Relaxed structures from a DFT study of interstitial H in HfZrO4 (Pc)

They can include metastable forms and reference structures, such as a clean host or a free molecule. Learned potentials proposed many of the starting structures, and made any amorphous part.

A periodic cell (1 H, 24 Hf, 96 O and 24 Zr atoms, net moment 1 μB), relaxed in HSE06:
145
Lattice="-5.2731 -10.1022 5.0861 -5.25 5.0511 -10.1482 5.2808 -5.0511 -10.1641" pbc="T T T"
Zr -0.141 -1.204 -17.75
O -1.347 -4.808 -16.503
O -1.393 0.183 -16.494
O -0.688 -2.173 -15.911
Hf -2.365 -6.067 -15.194
Hf 0.243 -3.847 -15.235
Hf -2.433 -1.169 -15.217
O -1.165 -4.815 -13.962
O -3.809 -0.165 -13.956
O -1.176 0.192 -13.963
O -3.796 -5.198 -13.946
O -4.582 -7.937 -13.441
O -1.893 -7.177 -13.441
O -4.544 -2.853 -13.424
O 0.736 -2.855 -13.42
O -1.92 -2.154 -13.399
Zr -2.79 -8.944 -12.756
Zr -5.393 -6.247 -12.674
Zr -0.149 -6.244 -12.684
Zr 2.496 -3.86 -12.686
Zr -2.772 -3.834 -12.656
Zr -0.136 -1.171 -12.692
Zr -2.771 1.197 -12.678
O -4.022 -10.291 -11.402
O -1.367 -9.923 -11.425
O -4.041 -5.216 -11.41
O 1.228 -5.23 -11.413
O -1.405 -4.865 -11.413
O 3.848 -4.887 -11.413
O -4.026 -0.173 -11.407
O -1.394 0.195 -11.411
O -3.37 -7.874 -10.896
O -5.985 -7.25 -10.877
O -0.704 -7.24 -10.875
O 1.934 -2.859 -10.875
O -3.346 -2.846 -10.864
O -5.972 -2.194 -10.878
O -0.706 -2.193 -10.884
O -3.354 2.217 -10.873
Hf -2.432 -11.254 -10.161
Hf -5.057 -8.924 -10.156
Hf 0.181 -8.938 -10.169
Hf -2.452 -6.238 -10.156
Hf 2.797 -6.239 -10.156
Hf 0.182 -3.877 -10.153
Hf -5.075 -3.871 -10.145
Hf -2.433 -1.167 -10.147
Hf -5.073 1.18 -10.13
O -3.811 -10.272 -8.879
O -1.189 -9.92 -8.887
O -3.825 -5.229 -8.882
O 1.426 -5.24 -8.885
O -6.46 -4.875 -8.89
O -1.193 -4.867 -8.881
O 4.026 -4.876 -8.884
O -3.815 -0.191 -8.884
O -6.462 0.163 -8.882
O -1.18 0.173 -8.885
O 0.708 -7.928 -8.35
O 3.339 -7.241 -8.353
O 0.711 -2.872 -8.351
O -1.906 -12.282 -8.347
O -4.55 -7.918 -8.339
O -7.189 -7.221 -8.339
O -1.923 -7.232 -8.346
O -4.556 -2.874 -8.333
O -7.174 -2.188 -8.34
O -1.92 -2.183 -8.345
O -4.58 2.117 -8.29
Zr -8.023 -3.907 -7.692
Zr -0.148 -11.294 -7.618
Zr -2.775 -8.918 -7.602
Zr 2.474 -8.916 -7.631
Zr -5.41 -6.244 -7.598
Zr -0.154 -6.237 -7.615
Zr -2.779 -3.87 -7.609
Zr 2.472 -3.873 -7.614
Zr -5.4 -1.183 -7.6
Zr -0.145 -1.189 -7.611
Zr -2.776 1.181 -7.607
O -4.035 -10.281 -6.333
O 1.258 -10.303 -6.333
O -1.391 -9.932 -6.338
O -9.302 -5.167 -6.33
O -4.046 -5.23 -6.332
O 1.22 -5.238 -6.337
O -1.41 -4.873 -6.334
O -6.685 -4.83 -6.337
O -4.016 -0.19 -6.328
O -1.397 0.184 -6.331
O -0.686 -12.324 -5.813
O -3.349 -7.906 -5.799
O 1.927 -7.914 -5.804
O -0.716 -7.252 -5.804
O -5.987 -7.237 -5.801
O -3.342 -2.858 -5.792
O 1.909 -2.864 -5.81
O -8.541 -2.815 -5.775
O -5.973 -2.156 -5.776
O -0.715 -2.196 -5.803
O -3.327 2.2 -5.794
Hf -2.439 -11.284 -5.066
Hf -5.081 -8.919 -5.067
Hf 0.189 -8.92 -5.072
Hf -2.45 -6.229 -5.067
Hf -5.073 -3.86 -5.064
Hf 0.179 -3.876 -5.071
H -8.068 -3.402 -5.107
Hf -2.444 -1.175 -5.065
Hf 0.113 -14.025 -5.024
Hf -7.722 -6.202 -5.049
O -3.817 -10.281 -3.811
O -1.179 -9.934 -3.81
O -9.204 -5.39 -3.768
O -3.815 -5.223 -3.807
O -6.428 -4.916 -3.808
O -1.191 -4.875 -3.806
O -3.819 -0.17 -3.798
O -1.185 0.177 -3.795
O -1.932 -12.287 -3.268
O -4.552 -7.927 -3.265
O -7.192 -7.245 -3.26
O -1.925 -7.233 -3.266
O -4.554 -2.874 -3.257
O 0.703 -2.866 -3.268
O -1.92 -2.18 -3.259
Zr -2.78 -8.922 -2.53
Zr -5.41 -6.244 -2.519
Zr -0.15 -6.226 -2.528
Zr -2.781 -3.871 -2.53
Zr -0.153 -1.187 -2.516
O -4.046 -10.288 -1.265
O -1.414 -9.925 -1.264
O -4.027 -5.246 -1.259
O -1.406 -4.863 -1.257
O -3.348 -7.924 -0.707
O -5.979 -7.247 -0.709
O -3.36 -2.868 -0.721
O -0.723 -2.187 -0.707
Hf -2.457 -11.297 -0.014
Hf -5.095 -8.931 0.006
Hf -2.453 -6.228 0.004
O -3.84 -10.303 1.253
O -3.845 -5.239 1.271
O -4.546 -7.931 1.829

The perfect supercell (24 Hf, 96 O and 24 Zr atoms), relaxed in HSE06:
144
Lattice="-5.2731 -10.1022 5.0861 -5.25 5.0511 -10.1482 5.2808 -5.0511 -10.1641" pbc="T T T"
Zr -0.132 -1.186 -17.76
O -1.395 -4.87 -16.487
O -1.395 0.181 -16.487
O -0.703 -2.196 -15.955
Hf -2.436 -6.228 -15.22
Hf 0.196 -3.874 -15.225
Hf -2.436 -1.177 -15.22
O -3.81 -5.227 -13.954
O -1.178 -4.876 -13.958
O -3.81 -0.176 -13.954
O -1.178 0.175 -13.958
O -4.545 -7.919 -13.417
O -1.912 -7.235 -13.421
O -4.545 -2.868 -13.417
O 0.721 -2.868 -13.425
O -1.912 -2.183 -13.421
Zr -2.773 -8.917 -12.678
Zr -5.405 -6.237 -12.674
Zr -0.14 -6.237 -12.682
Zr -2.773 -3.866 -12.678
Zr 2.492 -3.866 -12.686
Zr -0.14 -1.186 -12.682
Zr -2.773 1.185 -12.678
O -4.036 -10.283 -11.405
O -1.403 -9.921 -11.409
O -4.036 -5.232 -11.405
O 1.23 -5.232 -11.413
O -1.403 -4.87 -11.409
O 3.862 -4.87 -11.417
O -4.036 -0.181 -11.405
O -1.403 0.181 -11.409
O -3.344 -7.906 -10.873
O -5.976 -7.247 -10.869
O -0.711 -7.247 -10.877
O -3.344 -2.855 -10.873
O 1.922 -2.855 -10.881
O -5.976 -2.196 -10.869
O -0.711 -2.196 -10.877
O -3.344 2.196 -10.873
Hf 2.821 -6.228 -10.15
Hf -2.444 -11.279 -10.142
Hf -5.077 -8.925 -10.138
Hf 0.188 -8.925 -10.146
Hf -2.444 -6.228 -10.142
Hf -5.077 -3.874 -10.138
Hf 0.188 -3.874 -10.146
Hf -2.444 -1.177 -10.142
Hf -5.077 1.177 -10.138
O -3.818 -10.278 -8.876
O -1.185 -9.927 -8.88
O -3.818 -5.227 -8.876
O 1.447 -5.227 -8.884
O -6.451 -4.876 -8.872
O -1.185 -4.876 -8.88
O 4.08 -4.876 -8.888
O -3.818 -0.176 -8.876
O -6.451 0.175 -8.872
O -1.185 0.175 -8.88
O 3.346 -7.235 -8.35
O -1.92 -12.286 -8.342
O -4.553 -7.919 -8.339
O 0.713 -7.919 -8.347
O -7.185 -7.235 -8.334
O -1.92 -7.235 -8.342
O -4.553 -2.868 -8.339
O 0.713 -2.868 -8.347
O -7.185 -2.183 -8.334
O -1.92 -2.183 -8.342
O -4.553 2.184 -8.339
Zr -0.148 -11.288 -7.604
Zr -2.781 -8.917 -7.6
Zr 2.485 -8.917 -7.608
Zr -5.413 -6.237 -7.596
Zr -0.148 -6.237 -7.604
Zr -8.046 -3.866 -7.592
Zr -2.781 -3.866 -7.6
Zr 2.485 -3.866 -7.608
Zr -5.413 -1.186 -7.596
Zr -0.148 -1.186 -7.604
Zr -2.781 1.185 -7.6
O -4.044 -10.283 -6.327
O 1.222 -10.283 -6.335
O -1.411 -9.921 -6.331
O -9.309 -5.232 -6.319
O -4.044 -5.232 -6.327
O 1.222 -5.232 -6.335
O -6.676 -4.87 -6.323
O -1.411 -4.87 -6.331
O -4.044 -0.181 -6.327
O -1.411 0.182 -6.331
O -0.719 -12.298 -5.799
O -3.351 -7.906 -5.795
O 1.914 -7.906 -5.803
O -5.984 -7.247 -5.791
O -0.719 -7.247 -5.799
O -8.617 -2.855 -5.787
O -3.351 -2.855 -5.795
O 1.914 -2.855 -5.803
O -5.984 -2.196 -5.791
O -0.719 -2.196 -5.799
O -3.351 2.196 -5.795
Hf 0.181 -13.976 -5.068
Hf -2.452 -11.279 -5.064
Hf -5.085 -8.925 -5.06
Hf 0.181 -8.925 -5.068
Hf -7.717 -6.228 -5.056
Hf -2.452 -6.228 -5.064
Hf -5.085 -3.874 -5.06
Hf 0.181 -3.874 -5.068
Hf -2.452 -1.177 -5.064
O -3.826 -10.278 -3.798
O -1.193 -9.927 -3.802
O -9.091 -5.227 -3.79
O -3.826 -5.227 -3.798
O -6.458 -4.876 -3.794
O -1.193 -4.876 -3.802
O -3.826 -0.176 -3.798
O -1.193 0.175 -3.802
O -1.928 -12.286 -3.264
O -4.56 -7.919 -3.261
O -7.193 -7.235 -3.256
O -1.928 -7.235 -3.264
O -4.56 -2.868 -3.261
O 0.705 -2.868 -3.269
O -1.928 -2.183 -3.264
Zr -2.788 -8.917 -2.522
Zr -5.421 -6.237 -2.518
Zr -0.155 -6.237 -2.526
Zr -2.788 -3.866 -2.522
Zr -0.155 -1.186 -2.526
O -1.418 -9.921 -1.253
O -1.418 -4.87 -1.253
O -4.051 -10.283 -1.249
O -4.051 -5.232 -1.249
O -3.359 -7.906 -0.717
O -5.992 -7.247 -0.713
O -3.359 -2.855 -0.717
O -0.726 -2.196 -0.721
Hf -2.459 -11.279 0.014
Hf -5.092 -8.925 0.018
Hf -2.459 -6.228 0.014
O -3.833 -10.278 1.28
O -3.833 -5.227 1.28
O -4.568 -7.919 1.817

A periodic cell (1 H, 24 Hf, 96 O and 24 Zr atoms, charge -1), relaxed in HSE06:
145
Lattice="-5.2731 -10.1022 5.0861 -5.25 5.0511 -10.1482 5.2808 -5.0511 -10.1641" pbc="T T T"
Zr -0.126 -1.187 -17.759
O -1.406 -4.868 -16.497
O -1.39 0.185 -16.484
O -0.718 -2.201 -15.964
Hf -2.435 -6.233 -15.231
Hf 0.202 -3.866 -15.234
Hf -2.425 -1.166 -15.223
O -3.817 -5.248 -13.974
O -1.181 -4.867 -13.977
O -3.765 -0.116 -13.954
O -1.143 0.179 -13.954
O -4.544 -7.925 -13.426
O -1.915 -7.229 -13.436
O -4.541 -2.92 -13.387
O 0.73 -2.848 -13.442
O -1.907 -2.168 -13.423
Zr -2.772 -8.915 -12.684
Zr -5.405 -6.24 -12.684
Zr -0.137 -6.231 -12.707
Zr -2.778 -3.852 -12.702
Zr 2.501 -3.876 -12.701
Zr -0.102 -1.157 -12.677
Zr -2.756 1.205 -12.662
O -4.035 -10.281 -11.388
O -1.407 -9.919 -11.406
O -4.04 -5.223 -11.431
O 1.235 -5.233 -11.435
O -1.386 -4.854 -11.437
O 3.867 -4.867 -11.416
O -4.025 -0.187 -11.43
O -1.396 0.189 -11.407
O -3.351 -7.886 -10.918
O -5.963 -7.248 -10.857
O -0.702 -7.248 -10.932
O -3.318 -2.871 -10.865
O 1.916 -2.858 -10.904
O -5.968 -2.203 -10.881
O -0.697 -2.181 -10.879
O -3.341 2.193 -10.865
Hf 0.189 -8.926 -10.158
Hf -2.449 -6.208 -10.205
Hf 2.83 -6.235 -10.159
Hf -5.076 -3.86 -10.156
Hf 0.191 -3.871 -10.168
Hf -2.446 -1.178 -10.156
Hf -5.077 1.156 -10.158
Hf -2.442 -11.261 -10.118
Hf -5.037 -8.913 -10.106
O -1.139 -9.927 -8.863
O -3.808 -5.223 -8.903
O 1.451 -5.221 -8.912
O -6.445 -4.87 -8.881
O -1.188 -4.863 -8.901
O 4.084 -4.88 -8.886
O -3.82 -0.18 -8.887
O -6.445 0.176 -8.872
O -1.198 0.169 -8.875
O -3.762 -10.234 -8.841
O -1.915 -7.234 -8.501
O 0.755 -7.903 -8.411
O 0.717 -2.871 -8.36
O -1.908 -12.3 -8.349
O -4.516 -7.899 -8.307
O -7.169 -7.23 -8.341
O 3.352 -7.231 -8.347
O -4.541 -2.871 -8.342
O -7.174 -2.186 -8.339
O -1.92 -2.188 -8.341
O -4.554 2.177 -8.337
Zr -0.159 -6.255 -7.674
Zr -0.147 -11.304 -7.598
Zr 2.483 -8.919 -7.626
Zr -5.392 -6.222 -7.603
Zr -8.04 -3.871 -7.606
Zr -2.778 -3.882 -7.605
Zr 2.482 -3.882 -7.607
Zr -5.41 -1.191 -7.599
Zr -0.158 -1.199 -7.603
Zr -2.783 1.186 -7.604
Zr -2.679 -8.812 -7.49
O 1.224 -5.269 -6.361
O -4.029 -5.215 -6.361
O -4.047 -10.256 -6.302
O 1.205 -10.259 -6.341
O -1.439 -10.045 -6.327
O -9.296 -5.238 -6.32
O -6.669 -4.865 -6.328
O -1.362 -4.922 -6.336
O -4.045 -0.175 -6.336
O -1.414 0.173 -6.331
O -0.936 -7.569 -6.206
O -0.717 -12.333 -5.785
O 1.866 -7.878 -5.801
O -5.991 -7.241 -5.796
O -8.615 -2.851 -5.802
O -3.338 -2.858 -5.801
O 1.907 -2.871 -5.81
O -5.973 -2.197 -5.796
O -0.718 -2.218 -5.79
O -3.349 2.211 -5.8
O -3.378 -7.877 -5.717
Hf 0.185 -13.989 -5.072
Hf -2.471 -11.305 -5.052
Hf 0.173 -8.914 -5.075
Hf -7.713 -6.225 -5.061
Hf -5.069 -3.898 -5.079
Hf 0.181 -3.92 -5.066
Hf -2.445 -1.185 -5.059
Hf -5.095 -8.916 -5.046
Hf -2.315 -6.246 -4.997
H -0.342 -6.364 -4.56
O -3.84 -10.297 -3.783
O -1.209 -9.913 -3.805
O -3.845 -5.259 -3.823
O -9.089 -5.236 -3.781
O -6.464 -4.869 -3.798
O -3.832 -0.159 -3.819
O -1.187 0.192 -3.808
O -1.309 -4.638 -3.735
O -7.192 -7.236 -3.265
O -4.561 -2.864 -3.29
O 0.713 -2.849 -3.269
O -1.926 -12.293 -3.248
O -4.588 -7.952 -3.214
O -1.975 -7.211 -3.193
O -1.966 -2.097 -3.213
Zr -0.176 -6.201 -2.626
Zr -2.807 -8.941 -2.505
Zr -5.418 -6.238 -2.527
Zr -2.816 -3.847 -2.527
Zr -0.158 -1.189 -2.532
O -1.425 -9.939 -1.257
O -4.051 -5.229 -1.261
O -4.056 -10.292 -1.245
O -1.411 -4.871 -1.249
O -3.354 -7.918 -0.701
O -5.987 -7.24 -0.708
O -3.354 -2.851 -0.713
O -0.713 -2.195 -0.713
Hf -2.457 -11.296 0.013
Hf -5.093 -8.918 0.014
Hf -2.436 -6.234 -0.004
O -3.827 -10.281 1.276
O -3.812 -5.235 1.274
O -4.562 -7.932 1.82

A periodic cell (1 H, 24 Hf, 96 O and 24 Zr atoms, charge +1), relaxed in HSE06:
145
Lattice="-5.2731 -10.1022 5.0861 -5.25 5.0511 -10.1482 5.2808 -5.0511 -10.1641" pbc="T T T"
Zr -0.131 -1.198 -17.746
O -1.354 -4.814 -16.491
O -1.4 0.184 -16.489
O -0.692 -2.173 -15.939
Hf -2.381 -6.072 -15.183
Hf 0.229 -3.85 -15.23
Hf -2.443 -1.175 -15.221
O -1.172 -4.843 -13.955
O -3.818 -0.173 -13.959
O -1.186 0.185 -13.96
O -3.803 -5.198 -13.936
O -4.559 -7.927 -13.415
O -1.92 -7.213 -13.425
O -4.552 -2.857 -13.418
O 0.732 -2.855 -13.424
O -1.917 -2.167 -13.413
Zr -2.783 -8.9 -12.666
Zr -5.401 -6.238 -12.675
Zr -0.14 -6.24 -12.673
Zr 2.49 -3.863 -12.686
Zr -0.14 -1.174 -12.685
Zr -2.779 1.186 -12.687
Zr -2.778 -3.831 -12.649
O -4.032 -10.28 -11.412
O -1.402 -9.915 -11.416
O -4.04 -5.226 -11.401
O 1.224 -5.232 -11.413
O -1.406 -4.866 -11.41
O 3.842 -4.879 -11.405
O -4.033 -0.178 -11.408
O -1.397 0.199 -11.409
O -3.35 -7.901 -10.872
O -5.979 -7.251 -10.874
O -0.713 -7.246 -10.879
O 1.936 -2.856 -10.877
O -3.351 -2.847 -10.862
O -5.981 -2.194 -10.871
O -0.713 -2.191 -10.884
O -3.356 2.205 -10.882
Hf 0.183 -8.93 -10.154
Hf -2.44 -11.269 -10.145
Hf -5.083 -8.93 -10.142
Hf -2.449 -6.221 -10.142
Hf 2.801 -6.244 -10.149
Hf -5.08 -3.869 -10.143
Hf 0.185 -3.87 -10.149
Hf -2.44 -1.163 -10.144
Hf -5.084 1.172 -10.139
O -3.821 -10.271 -8.881
O -1.194 -9.92 -8.887
O -3.83 -5.226 -8.876
O 1.436 -5.233 -8.884
O -6.47 -4.877 -8.887
O -1.193 -4.87 -8.882
O 4.062 -4.892 -8.879
O -3.823 -0.175 -8.879
O -6.458 0.164 -8.87
O -1.187 0.181 -8.881
O 0.709 -2.868 -8.351
O -1.906 -12.284 -8.344
O -4.558 -7.915 -8.338
O 0.711 -7.926 -8.345
O -7.193 -7.223 -8.336
O -1.925 -7.231 -8.343
O 3.344 -7.241 -8.346
O -4.564 -2.872 -8.332
O -7.189 -2.192 -8.326
O -1.927 -2.179 -8.346
O -4.553 2.181 -8.337
Zr -8.042 -3.927 -7.728
Zr -0.149 -11.285 -7.621
Zr -2.78 -8.917 -7.602
Zr 2.478 -8.915 -7.623
Zr -5.412 -6.245 -7.598
Zr -0.156 -6.237 -7.607
Zr -2.783 -3.865 -7.606
Zr 2.471 -3.871 -7.609
Zr -5.41 -1.189 -7.591
Zr -0.151 -1.189 -7.609
Zr -2.777 1.182 -7.608
O -4.035 -10.281 -6.332
O 1.264 -10.328 -6.322
O -1.39 -9.931 -6.34
O -9.321 -5.182 -6.344
O -4.053 -5.227 -6.331
O 1.215 -5.24 -6.337
O -1.417 -4.872 -6.333
O -6.716 -4.818 -6.322
O -4.028 -0.181 -6.331
O -1.406 0.191 -6.33
O -0.66 -12.31 -5.801
O -3.354 -7.905 -5.8
O 1.921 -7.923 -5.802
O -0.72 -7.251 -5.798
O -5.983 -7.224 -5.79
O 1.904 -2.865 -5.814
O -3.352 -2.848 -5.797
O -5.997 -2.168 -5.76
O -0.722 -2.193 -5.803
O -3.342 2.205 -5.804
O -8.517 -2.892 -5.687
H -7.787 -3.45 -5.379
Hf -2.442 -11.279 -5.064
Hf -5.08 -8.921 -5.063
Hf 0.184 -8.922 -5.068
Hf -7.725 -6.243 -5.058
Hf -2.455 -6.231 -5.065
Hf -5.059 -3.859 -5.058
Hf 0.169 -3.878 -5.071
Hf -2.449 -1.171 -5.063
Hf 0.102 -14.025 -5.041
O -3.82 -10.274 -3.813
O -1.187 -9.931 -3.807
O -9.099 -5.217 -3.806
O -3.834 -5.222 -3.804
O -1.203 -4.873 -3.802
O -6.475 -4.847 -3.808
O -3.828 -0.169 -3.798
O -1.195 0.18 -3.795
O -1.925 -12.295 -3.274
O -4.564 -7.915 -3.257
O -7.197 -7.225 -3.265
O -1.935 -7.23 -3.262
O -4.556 -2.865 -3.255
O 0.697 -2.871 -3.27
O -1.932 -2.181 -3.261
Zr -2.789 -8.917 -2.524
Zr -5.427 -6.225 -2.531
Zr -0.16 -6.23 -2.527
Zr -2.787 -3.871 -2.523
Zr -0.165 -1.195 -2.523
O -4.056 -10.282 -1.27
O -1.42 -9.927 -1.262
O -4.049 -5.24 -1.255
O -1.417 -4.865 -1.25
O -3.354 -7.926 -0.692
O -5.986 -7.236 -0.715
O -3.363 -2.865 -0.715
O -0.728 -2.19 -0.714
Hf -2.461 -11.303 -0.019
Hf -5.109 -8.928 0
Hf -2.461 -6.231 0.012
O -3.854 -10.312 1.236
O -3.847 -5.236 1.279
O -4.551 -7.936 1.842

The perfect supercell (24 Hf, 96 O and 24 Zr atoms), relaxed in DD-r2SCAN:
144
Lattice="-5.2731 -10.1022 5.0861 -5.25 5.0511 -10.1482 5.2808 -5.0511 -10.1641" pbc="T T T"
Zr -0.13 -1.186 -17.76
O -1.394 -4.871 -16.488
O -1.394 0.18 -16.488
O -0.704 -2.198 -15.952
Hf -2.436 -6.228 -15.221
Hf 0.196 -3.875 -15.225
Hf -2.436 -1.177 -15.221
O -3.81 -5.228 -13.958
O -1.177 -4.874 -13.962
O -3.81 -0.177 -13.958
O -1.177 0.177 -13.962
O -4.548 -7.923 -13.416
O -1.915 -7.23 -13.42
O -4.548 -2.872 -13.416
O 0.718 -2.872 -13.424
O -1.915 -2.179 -13.42
Zr -2.771 -8.917 -12.678
Zr -5.404 -6.237 -12.674
Zr -0.138 -6.237 -12.682
Zr -2.771 -3.866 -12.678
Zr 2.494 -3.866 -12.686
Zr -0.138 -1.186 -12.682
Zr -2.771 1.186 -12.678
O -4.035 -10.282 -11.406
O -1.402 -9.923 -11.41
O -4.035 -5.231 -11.406
O 1.231 -5.231 -11.414
O -1.402 -4.871 -11.41
O 3.863 -4.871 -11.418
O -4.035 -0.179 -11.406
O -1.402 0.18 -11.41
O -3.345 -7.904 -10.87
O -5.977 -7.25 -10.866
O -0.712 -7.25 -10.874
O -3.345 -2.852 -10.87
O 1.921 -2.852 -10.878
O -5.977 -2.198 -10.866
O -0.712 -2.198 -10.874
O -3.345 2.199 -10.87
Hf 2.821 -6.228 -10.15
Hf -2.444 -11.279 -10.142
Hf -5.077 -8.926 -10.139
Hf 0.188 -8.926 -10.146
Hf -2.444 -6.228 -10.142
Hf -5.077 -3.875 -10.139
Hf 0.188 -3.875 -10.146
Hf -2.444 -1.177 -10.142
Hf -5.077 1.177 -10.139
O -3.817 -10.28 -8.88
O -1.185 -9.925 -8.884
O -3.817 -5.228 -8.88
O 1.448 -5.228 -8.888
O -6.45 -4.874 -8.876
O -1.185 -4.874 -8.884
O 4.081 -4.874 -8.892
O -3.817 -0.177 -8.88
O -6.45 0.177 -8.876
O -1.185 0.177 -8.884
O -1.923 -12.282 -8.341
O -4.555 -7.923 -8.338
O 0.71 -7.923 -8.346
O -7.188 -7.23 -8.333
O -1.923 -7.23 -8.341
O 3.343 -7.23 -8.349
O -4.555 -2.872 -8.338
O 0.71 -2.872 -8.346
O -7.188 -2.179 -8.333
O -1.923 -2.179 -8.341
O -4.555 2.179 -8.338
Zr -0.146 -11.288 -7.604
Zr -2.779 -8.917 -7.6
Zr 2.487 -8.917 -7.608
Zr -5.411 -6.237 -7.596
Zr -0.146 -6.237 -7.604
Zr -8.044 -3.866 -7.592
Zr -2.779 -3.866 -7.6
Zr 2.487 -3.866 -7.608
Zr -5.411 -1.186 -7.596
Zr -0.146 -1.186 -7.604
Zr -2.779 1.186 -7.6
O -4.042 -10.282 -6.328
O 1.223 -10.282 -6.336
O -1.41 -9.923 -6.332
O -9.308 -5.231 -6.32
O -4.042 -5.231 -6.328
O 1.223 -5.231 -6.336
O -6.675 -4.871 -6.324
O -1.41 -4.871 -6.332
O -4.042 -0.179 -6.328
O -1.41 0.18 -6.332
O -0.719 -12.301 -5.795
O -3.352 -7.904 -5.792
O 1.913 -7.904 -5.799
O -5.985 -7.25 -5.787
O -0.719 -7.25 -5.795
O -8.618 -2.852 -5.784
O -3.352 -2.852 -5.792
O 1.913 -2.852 -5.799
O -5.985 -2.198 -5.787
O -0.719 -2.198 -5.795
O -3.352 2.199 -5.792
Hf 0.181 -13.977 -5.068
Hf -2.452 -11.279 -5.064
Hf -5.085 -8.926 -5.06
Hf 0.181 -8.926 -5.068
Hf -7.717 -6.228 -5.056
Hf -2.452 -6.228 -5.064
Hf -5.085 -3.875 -5.06
Hf 0.181 -3.875 -5.068
Hf -2.452 -1.177 -5.064
O -3.825 -10.28 -3.802
O -1.192 -9.925 -3.806
O -9.091 -5.228 -3.794
O -3.825 -5.228 -3.802
O -6.458 -4.874 -3.798
O -1.192 -4.874 -3.806
O -3.825 -0.177 -3.802
O -1.192 0.177 -3.806
O -1.93 -12.282 -3.263
O -4.563 -7.923 -3.26
O -7.196 -7.23 -3.255
O -1.93 -7.23 -3.263
O -4.563 -2.872 -3.26
O 0.702 -2.872 -3.268
O -1.93 -2.179 -3.263
Zr -2.787 -8.917 -2.522
Zr -5.419 -6.237 -2.518
Zr -0.154 -6.237 -2.526
Zr -2.787 -3.866 -2.522
Zr -0.154 -1.186 -2.526
O -1.417 -9.923 -1.254
O -1.417 -4.871 -1.254
O -4.05 -10.282 -1.25
O -4.05 -5.231 -1.25
O -3.36 -7.904 -0.713
O -5.993 -7.25 -0.709
O -3.36 -2.852 -0.713
O -0.727 -2.198 -0.717
Hf -2.459 -11.279 0.014
Hf -5.092 -8.926 0.018
Hf -2.459 -6.228 0.014
O -3.833 -10.28 1.276
O -3.833 -5.228 1.276
O -4.571 -7.923 1.818
